Relaxed surfaces of KI13Be6 (R-3)

Miller indices refer to the conventional cell with roughly a = 18.0 Å, c = 7.8 Å. A slab's termination, or an adsorbate's site, needn't be the most stable one. Unless it was free, the lattice is the bulk crystal's, which may come from another functional.

A (02-21) slab with CO added as an adsorbate (24 Be, 1 C, 52 I, 4 K and 1 O atoms), relaxed in r2SCAN+rVV10 with the first 53 atoms held:
82
Lattice="11.4019 0 0 4.2182 22.4103 0 0 0 26.4727" pbc="T T F"
I 11.849 8.192 6.746
I 13.766 19.209 6.712
K 4.768 21.516 6.817
I 8.366 0.589 7.211
I 10.114 11.815 7.276
I 9.353 4.338 7.742
I 11.399 15.503 7.729
Be 10.45 9.447 8.036
I 8.111 8.597 8.102
I 10.194 19.958 8.095
Be 12.534 20.631 8.079
Be 9.146 2.214 8.821
Be 11.207 13.309 8.772
I 5.698 5.238 8.856
I 7.779 16.509 8.88
I 3.737 1.743 9.099
I 5.891 12.955 9.087
I 13.416 12.322 9.235
Be 3.743 13.814 9.203
Be 1.679 2.799 9.294
I 1.825 5.085 9.362
I 3.832 16.128 9.405
I 6.183 20.21 9.392
I 4.047 8.756 9.541
I 11.321 1.35 9.62
Be 7.901 4.667 9.658
Be 10.01 15.872 9.658
Be 3.939 4.023 10.011
Be 6.048 15.229 10.011
Be 8.828 8.524 10.365
Be 10.937 19.729 10.365
I 11.044 9.491 10.468
I 13.153 20.696 10.468
I 7.842 2.56 10.828
I 9.951 13.766 10.828
I 8.99 6.254 11.183
I 11.099 17.46 11.183
I 7.217 9.936 11.565
I 9.326 21.141 11.565
K 5.701 6.874 11.986
K 7.81 18.079 11.986
I 4.185 3.813 12.408
I 6.294 15.018 12.408
I 2.412 7.494 12.79
I 4.521 18.699 12.79
I 3.56 11.188 13.145
I 5.669 22.393 13.145
I 11.76 4.257 13.505
I 13.869 15.463 13.505
Be 2.574 5.224 13.608
Be 4.683 16.429 13.608
Be 7.463 9.725 13.961
Be 9.572 20.93 13.961
I 9.323 1.035 14.252
Be 3.508 9.094 14.293
Be 5.606 20.261 14.286
I 9.472 16.186 14.431
I 7.324 4.76 14.539
I 9.678 8.823 14.568
I 11.596 19.717 14.562
I 11.497 12.627 14.735
Be 9.769 11.133 14.785
I 7.622 11.998 14.891
I 5.564 0.723 14.991
Be 0.098 0.336 15.118
I 5.731 8.449 15.089
I 7.785 19.693 15.105
Be 2.303 11.64 15.202
Be 11.898 22.001 15.173
Be 0.977 4.334 15.892
I 3.322 4.97 15.876
Be 3.062 15.501 15.939
I 5.397 16.357 15.872
I 2.117 9.448 16.235
I 4.151 20.612 16.227
I 3.401 13.135 16.694
I 0.855 1.958 16.755
C 12.164 21.8 16.907
K 8.836 3.438 17.015
I 13.071 16.747 17.248
I 11.173 5.781 17.257
O 12.261 21.633 18.017

A (02-21) slab with CO added as an adsorbate (24 Be, 1 C, 52 I, 4 K and 1 O atoms), relaxed in r2SCAN+rVV10 with the first 53 atoms held:
82
Lattice="11.4019 0 0 4.2182 22.4103 0 0 0 26.4727" pbc="T T F"
I 11.849 8.192 6.746
I 13.766 19.209 6.712
K 4.768 21.516 6.817
I 8.366 0.589 7.211
I 10.114 11.815 7.276
I 9.353 4.338 7.742
I 11.399 15.503 7.729
Be 10.45 9.447 8.036
I 8.111 8.597 8.102
I 10.194 19.958 8.095
Be 12.534 20.631 8.079
Be 9.146 2.214 8.821
Be 11.207 13.309 8.772
I 5.698 5.238 8.856
I 7.779 16.509 8.88
I 3.737 1.743 9.099
I 5.891 12.955 9.087
I 13.416 12.322 9.235
Be 3.743 13.814 9.203
Be 1.679 2.799 9.294
I 1.825 5.085 9.362
I 3.832 16.128 9.405
I 6.183 20.21 9.392
I 4.047 8.756 9.541
I 11.321 1.35 9.62
Be 7.901 4.667 9.658
Be 10.01 15.872 9.658
Be 3.939 4.023 10.011
Be 6.048 15.229 10.011
Be 8.828 8.524 10.365
Be 10.937 19.729 10.365
I 11.044 9.491 10.468
I 13.153 20.696 10.468
I 7.842 2.56 10.828
I 9.951 13.766 10.828
I 8.99 6.254 11.183
I 11.099 17.46 11.183
I 7.217 9.936 11.565
I 9.326 21.141 11.565
K 5.701 6.874 11.986
K 7.81 18.079 11.986
I 4.185 3.813 12.408
I 6.294 15.018 12.408
I 2.412 7.494 12.79
I 4.521 18.699 12.79
I 3.56 11.188 13.145
I 5.669 22.393 13.145
I 11.76 4.257 13.505
I 13.869 15.463 13.505
Be 2.574 5.224 13.608
Be 4.683 16.429 13.608
Be 7.463 9.725 13.961
Be 9.572 20.93 13.961
I 9.378 1.183 14.347
Be 3.505 9.095 14.293
Be 5.62 20.257 14.293
I 9.464 16.184 14.426
I 7.336 4.749 14.612
I 9.678 8.824 14.573
I 11.688 19.865 14.61
I 11.498 12.631 14.746
Be 11.834 22.151 14.68
Be 9.77 11.138 14.773
I 5.558 0.796 14.88
I 7.622 11.999 14.886
I 5.731 8.449 15.084
I 7.82 19.705 15.111
Be 0.153 0.319 15.153
Be 2.304 11.641 15.207
Be 0.963 4.317 15.898
I 3.304 5.004 15.883
Be 3.062 15.502 15.938
I 5.4 16.358 15.871
I 2.119 9.445 16.237
I 4.172 20.603 16.222
I 3.406 13.135 16.695
I 0.935 1.945 16.759
K 8.748 3.351 17.186
I 13.061 16.75 17.228
I 11.113 5.724 17.257
C 6.871 5.51 18.079
O 6.222 6.426 18.159

A (02-21) slab with CO added as an adsorbate (24 Be, 1 C, 52 I, 4 K and 1 O atoms), relaxed in r2SCAN+rVV10 with the first 53 atoms held:
82
Lattice="11.4019 0 0 4.2182 22.4103 0 0 0 26.4727" pbc="T T F"
I 11.849 8.192 6.746
I 13.766 19.209 6.712
K 4.768 21.516 6.817
I 8.366 0.589 7.211
I 10.114 11.815 7.276
I 9.353 4.338 7.742
I 11.399 15.503 7.729
Be 10.45 9.447 8.036
I 8.111 8.597 8.102
I 10.194 19.958 8.095
Be 12.534 20.631 8.079
Be 9.146 2.214 8.821
Be 11.207 13.309 8.772
I 5.698 5.238 8.856
I 7.779 16.509 8.88
I 3.737 1.743 9.099
I 5.891 12.955 9.087
I 13.416 12.322 9.235
Be 3.743 13.814 9.203
Be 1.679 2.799 9.294
I 1.825 5.085 9.362
I 3.832 16.128 9.405
I 6.183 20.21 9.392
I 4.047 8.756 9.541
I 11.321 1.35 9.62
Be 7.901 4.667 9.658
Be 10.01 15.872 9.658
Be 3.939 4.023 10.011
Be 6.048 15.229 10.011
Be 8.828 8.524 10.365
Be 10.937 19.729 10.365
I 11.044 9.491 10.468
I 13.153 20.696 10.468
I 7.842 2.56 10.828
I 9.951 13.766 10.828
I 8.99 6.254 11.183
I 11.099 17.46 11.183
I 7.217 9.936 11.565
I 9.326 21.141 11.565
K 5.701 6.874 11.986
K 7.81 18.079 11.986
I 4.185 3.813 12.408
I 6.294 15.018 12.408
I 2.412 7.494 12.79
I 4.521 18.699 12.79
I 3.56 11.188 13.145
I 5.669 22.393 13.145
I 11.76 4.257 13.505
I 13.869 15.463 13.505
Be 2.574 5.224 13.608
Be 4.683 16.429 13.608
Be 7.463 9.725 13.961
Be 9.572 20.93 13.961
Be 3.507 9.094 14.293
Be 5.622 20.257 14.292
I 9.381 1.211 14.401
I 9.464 16.184 14.427
I 7.329 4.754 14.568
I 9.68 8.825 14.568
I 11.696 19.878 14.607
I 11.499 12.632 14.742
Be 11.839 22.164 14.688
Be 9.771 11.138 14.769
I 5.556 0.8 14.874
I 7.623 11.999 14.885
I 5.731 8.449 15.089
I 7.823 19.705 15.111
Be 0.159 0.318 15.157
Be 2.303 11.642 15.204
Be 0.98 4.298 15.894
I 3.313 5.009 15.88
Be 3.061 15.503 15.937
I 5.399 16.357 15.871
I 2.116 9.446 16.235
I 4.176 20.6 16.223
I 0.99 1.933 16.75
I 3.405 13.135 16.694
K 8.637 3.442 17.209
I 13.061 16.751 17.229
I 11.128 5.7 17.266
C 10.319 3.032 19.77
O 11.129 3.039 20.549

A (02-21) slab (24 Be, 52 I and 4 K atoms), relaxed in r2SCAN+rVV10 with the first 53 atoms held:
80
Lattice="11.4019 0 0 4.2182 22.4103 0 0 0 26.4727" pbc="T T F"
I 11.849 8.192 6.746
I 13.766 19.209 6.712
K 4.768 21.516 6.817
I 8.366 0.589 7.211
I 10.114 11.815 7.276
I 9.353 4.338 7.742
I 11.399 15.503 7.729
Be 10.45 9.447 8.036
I 8.111 8.597 8.102
I 10.194 19.958 8.095
Be 12.534 20.631 8.079
Be 9.146 2.214 8.821
Be 11.207 13.309 8.772
I 5.698 5.238 8.856
I 7.779 16.509 8.88
I 3.737 1.743 9.099
I 5.891 12.955 9.087
I 13.416 12.322 9.235
Be 3.743 13.814 9.203
Be 1.679 2.799 9.294
I 1.825 5.085 9.362
I 3.832 16.128 9.405
I 6.183 20.21 9.392
I 4.047 8.756 9.541
I 11.321 1.35 9.62
Be 7.901 4.667 9.658
Be 10.01 15.872 9.658
Be 3.939 4.023 10.011
Be 6.048 15.229 10.011
Be 8.828 8.524 10.365
Be 10.937 19.729 10.365
I 11.044 9.491 10.468
I 13.153 20.696 10.468
I 7.842 2.56 10.828
I 9.951 13.766 10.828
I 8.99 6.254 11.183
I 11.099 17.46 11.183
I 7.217 9.936 11.565
I 9.326 21.141 11.565
K 5.701 6.874 11.986
K 7.81 18.079 11.986
I 4.185 3.813 12.408
I 6.294 15.018 12.408
I 2.412 7.494 12.79
I 4.521 18.699 12.79
I 3.56 11.188 13.145
I 5.669 22.393 13.145
I 11.76 4.257 13.505
I 13.869 15.463 13.505
Be 2.574 5.224 13.608
Be 4.683 16.429 13.608
Be 7.463 9.725 13.961
Be 9.572 20.93 13.961
Be 3.507 9.094 14.294
Be 5.62 20.257 14.293
I 9.379 1.196 14.364
I 9.464 16.188 14.427
I 7.329 4.749 14.585
I 9.679 8.826 14.57
I 11.69 19.87 14.611
I 11.498 12.631 14.738
Be 11.836 22.157 14.684
Be 9.768 11.139 14.769
I 5.556 0.797 14.879
I 7.62 11.999 14.885
I 5.731 8.448 15.088
I 7.82 19.707 15.113
Be 0.154 0.322 15.154
Be 2.304 11.644 15.205
Be 0.978 4.311 15.896
I 3.316 4.997 15.878
Be 3.063 15.507 15.937
I 5.402 16.357 15.87
I 2.117 9.449 16.235
I 4.174 20.605 16.222
I 3.399 13.14 16.697
I 0.939 1.946 16.763
K 8.727 3.442 17.168
I 13.067 16.765 17.225
I 11.147 5.733 17.266
